Relaxed surfaces of ZrGa2Zn (I4/mmm)

Miller indices refer to the conventional cell with roughly a = 4.0 Å, c = 17.2 Å. A slab's termination, or an adsorbate's site, needn't be the most stable one. Unless it was free, the lattice is the bulk crystal's, which may come from another functional.

A (001) slab (8 Ga, 4 Zn and 4 Zr atoms), relaxed in r2SCAN with the first 8 atoms held:
16
Lattice="3.9957 0 0 0 3.9957 0 0 0 30.1082" pbc="T T F"
Ga 1.998 0 11.731
Ga 0 1.998 11.731
Zr 1.998 1.998 13.664
Ga 0 0 14.146
Zn 1.998 0 15.962
Zn 0 1.998 15.962
Ga 1.998 1.998 17.778
Zr 0 0 18.259
Zn 1.998 0 7.663
Zn 0 1.998 7.663
Ga 0 0 9.499
Zr 1.998 1.998 9.749
Ga 1.998 0 20.21
Ga 0 1.998 20.21
Zr 0 0 22.14
Ga 1.998 1.998 22.402

A (114) slab (20 Ga, 10 Zn and 10 Zr atoms), relaxed in r2SCAN:
40
Lattice="5.6508 0 0 2.8254 10.1753 0 0 0 24.7316" pbc="T T F"
Ga 4.32 7.695 7.441
Ga 6.98 7.695 7.441
Ga 5.65 5.267 7.452
Zn 1.507 2.819 7.693
Zn 4.142 2.818 7.693
Zr 2.824 0.034 7.787
Zr 2.825 5.35 7.865
Ga 5.65 0.804 7.958
Zr 2.824 8.697 9.72
Ga 2.824 3.598 10.011
Ga 4.276 6.297 9.971
Ga 7.024 6.296 9.97
Zn 1.422 1.198 10.129
Zn 4.227 1.199 10.128
Zr 5.65 3.835 10.132
Ga 5.65 9.059 10.237
Zr 5.651 7.093 12.247
Ga 5.65 1.904 12.313
Ga 1.413 4.684 12.366
Ga 4.238 4.684 12.366
Ga 2.826 7.463 12.419
Zn 4.184 9.772 12.366
Zn 7.118 9.771 12.365
Zr 2.825 2.274 12.485
Ga 2.826 0.308 14.495
Zr 2.826 5.532 14.6
Zn 4.249 8.168 14.604
Zn 7.055 8.169 14.602
Ga 5.652 5.769 14.72
Ga 1.452 3.071 14.761
Ga 4.2 3.07 14.76
Zr 5.652 0.67 15.012
Ga 2.826 8.563 16.774
Zr 5.651 4.017 16.867
Zr 5.652 9.333 16.945
Zn 4.334 6.549 17.038
Zn 6.969 6.548 17.038
Ga 1.496 1.672 17.29
Ga 4.156 1.672 17.291
Ga 2.826 4.1 17.28

A (116) slab (48 Ga, 24 Zn and 24 Zr atoms), relaxed in r2SCAN:
96
Lattice="5.6508 0 0 0 23.9541 0 0 0 26.9771" pbc="T T F"
Zn 1.405 4.245 7.65
Zn 4.246 4.245 7.65
Ga 2.825 6.64 7.78
Ga 2.825 18.577 7.915
Zr 0 6.572 8.204
Zr 0 18.478 8.228
Ga 1.478 8.962 8.279
Ga 4.173 8.962 8.279
Ga 1.49 20.868 8.28
Ga 4.161 20.868 8.28
Zr 2.825 11.32 9.09
Zr 2.825 23.252 9.091
Ga 0 23.924 9.294
Ga 0 11.957 9.373
Zn 1.517 1.995 9.516
Zn 4.134 1.995 9.516
Zn 1.536 13.966 9.597
Zn 4.115 13.966 9.597
Ga 0 16.158 9.731
Ga 0 4.335 9.952
Zr 2.825 4.553 10.132
Zr 2.825 16.526 10.055
Ga 1.457 7.019 10.464
Ga 4.194 7.019 10.464
Ga 1.453 18.991 10.455
Ga 4.198 18.991 10.455
Zr 0 9.412 10.725
Zr 0 21.406 10.689
Ga 2.825 21.624 11.243
Ga 2.825 9.671 11.254
Zn 1.424 11.976 11.605
Zn 4.227 11.976 11.605
Zn 1.402 23.94 11.591
Zn 4.249 23.94 11.591
Ga 2.825 2.315 11.886
Ga 2.825 14.404 11.988
Zr 0 2.578 12.119
Zr 0 14.535 12.154
Ga 1.392 16.941 12.422
Ga 4.259 16.941 12.422
Ga 1.406 4.974 12.485
Ga 4.244 4.974 12.485
Zr 2.825 19.322 12.844
Zr 2.825 7.348 12.856
Ga 0 7.708 13.104
Ga 0 19.702 13.094
Zn 1.375 9.96 13.494
Zn 4.276 9.96 13.494
Zn 1.375 21.952 13.483
Zn 4.276 21.952 13.483
Ga 0 0.25 13.873
Ga 0 12.21 13.883
Zr 2.825 0.61 14.121
Zr 2.825 12.59 14.133
Ga 1.406 2.984 14.492
Ga 4.244 2.984 14.492
Ga 1.392 14.971 14.555
Ga 4.259 14.971 14.555
Zr 0 17.377 14.823
Zr 0 5.38 14.858
Ga 2.825 17.508 14.989
Ga 2.825 5.643 15.091
Zn 1.402 7.972 15.387
Zn 4.249 7.972 15.387
Zn 1.424 19.936 15.372
Zn 4.227 19.936 15.372
Ga 2.825 10.288 15.734
Ga 2.825 22.241 15.723
Zr 0 10.506 16.288
Zr 0 22.5 16.252
Ga 1.457 0.938 16.513
Ga 4.194 0.938 16.513
Ga 1.453 12.921 16.522
Ga 4.198 12.921 16.522
Zr 2.825 3.404 16.845
Zr 2.825 15.386 16.922
Ga 0 3.622 17.025
Ga 0 15.754 17.246
Zn 1.536 17.946 17.38
Zn 4.115 17.946 17.38
Zn 1.517 5.962 17.461
Zn 4.134 5.962 17.461
Ga 0 19.955 17.604
Ga 0 7.988 17.683
Zr 2.825 8.66 17.886
Zr 2.825 20.592 17.887
Ga 1.49 11.044 18.697
Ga 4.161 11.044 18.697
Zr 0 13.434 18.749
Ga 1.478 22.95 18.698
Ga 4.173 22.95 18.698
Zr 0 1.386 18.773
Ga 2.825 13.335 19.062
Ga 2.825 1.318 19.197
Zn 1.405 3.712 19.327
Zn 4.246 3.712 19.327

A (107) slab (40 Ga, 20 Zn and 20 Zr atoms), relaxed in r2SCAN:
80
Lattice="7.9914 0 0 -1.9979 16.3458 0 0 0 25.3426" pbc="T T F"
Zr 2.07 11.948 7.977
Zr 5.928 11.928 7.969
Ga -1.462 14.696 8.243
Ga 1.411 14.717 8.202
Zn 0.011 7.299 8.295
Zn 3.988 7.276 8.3
Ga 3.973 15.184 8.325
Ga 0.007 10.092 8.493
Ga 3.996 10.033 8.565
Ga 2.003 3.053 8.794
Ga 5.992 3.123 8.841
Zn 2.003 5.645 9.075
Zn 5.993 5.677 9.075
Zr -0.086 0.959 9.19
Zr 4.081 0.965 9.174
Ga -0.003 12.841 9.557
Ga 4.007 12.855 9.591
Zr 1.996 8.466 9.925
Zr 5.999 8.465 9.92
Zn 0.026 3.822 10.171
Zn 3.973 3.811 10.186
Ga 0.014 15.873 10.435
Ga 1.995 11.191 10.584
Ga 6 11.191 10.584
Ga 0.002 6.597 10.841
Ga 3.995 6.588 10.842
Ga 3.978 16.043 10.889
Zr 2.025 13.98 11.131
Zr 5.97 13.981 11.149
Zn 2.019 2.084 11.221
Zn 5.99 2.191 11.271
Ga 0 9.515 11.587
Ga 3.997 9.506 11.593
Zr 2.001 5.033 12.042
Zr 5.992 5.023 12.037
Zn 0.088 0.547 12.099
Zn 3.93 0.497 12.254
Ga 0.015 12.482 12.507
Ga 3.978 12.471 12.538
Ga 1.998 7.799 12.671
Ga 5.994 7.799 12.671
Ga 0.018 3.128 12.805
Ga 3.981 3.117 12.836
Zn 0.066 15.101 13.089
Zn 3.908 15.051 13.244
Zr 1.995 10.566 13.301
Zr 5.996 10.576 13.305
Ga -0.001 6.092 13.75
Ga 3.996 6.084 13.756
Zn 5.997 13.407 14.072
Zn 1.977 13.515 14.121
Zr 1.971 1.618 14.211
Zr 6.017 1.618 14.194
Ga 0.001 9.01 14.501
Ga 3.993 9.002 14.501
Ga 6.011 15.901 14.454
Ga 2 4.407 14.759
Ga 5.987 4.407 14.759
Ga 1.983 16.071 14.907
Zn 0.023 11.788 15.157
Zn 3.969 11.776 15.172
Zr 2 7.133 15.418
Zr 5.988 7.134 15.423
Ga -0.012 2.744 15.751
Ga 3.999 2.758 15.785
Zr -0.085 14.634 16.169
Zr 4.082 14.64 16.153
Zn 5.994 9.921 16.267
Zn 1.993 9.953 16.268
Ga 1.992 12.546 16.549
Ga 5.995 12.475 16.502
Ga 3.989 5.507 16.85
Ga 0 5.566 16.777
Ga 0.023 0.414 17.018
Zn 0.008 8.323 17.043
Zn 3.985 8.3 17.048
Ga 2.585 0.882 17.14
Ga 5.457 0.903 17.1
Zr 1.925 3.65 17.365
Zr 6.059 3.67 17.373
